Relaxed structures: Im-3m V(100) on P4/nmm TaMoN(001)

1 cell of V(100) on 1 of TaMoN(001), with [010] along [100]; the film is strained by +3.1% and +3.1% in the plane and −3.0% along its normal. The learned potential PET-MAD placed the film on the substrate, for up to three pairs of terminations. DFT then relaxed up to 6 Å on each side of the interface, with the rest of the substrate held and the rest of the film rigid, and the same atoms of each slab alone.

The interface (Mo4N4Ta4V8), relaxed in r2SCAN+rVV10:
20
Lattice="3.0719 0 0 0 3.0719 0 0 0 38.4" pbc="T T F"
N 3.069 1.529 6.569
Ta 1.534 3.066 6.932
Mo 3.067 1.532 8.763
Mo 1.53 3.068 10.249
Ta 0 1.536 12.084
N 1.536 0 12.423
N 0 1.536 14.339
Ta 1.536 0 14.677
Mo 0.002 1.538 16.521
Mo 1.537 0.003 18.012
Ta 3.071 1.54 20.028
N 1.536 0.004 20.088
V 1.536 0.006 22.035
V 3.071 1.544 23.271
V 1.533 0.012 24.769
V 3.066 1.552 26.211
V 1.528 0.018 27.637
V 3.063 1.553 29.117
V 1.527 0.016 30.58
V 3.063 1.55 31.834

The strained slab of Im-3m V(100) alone (V8), relaxed in r2SCAN+rVV10:
8
Lattice="3.0719 0 0 0 3.0719 0 0 0 23.04" pbc="T T F"
V 1.518 0.019 6.637
V 3.055 1.556 7.861
V 1.52 0.021 9.326
V 3.057 1.558 10.803
V 1.522 0.023 12.216
V 3.057 1.558 13.695
V 1.521 0.021 15.158
V 3.056 1.555 16.412
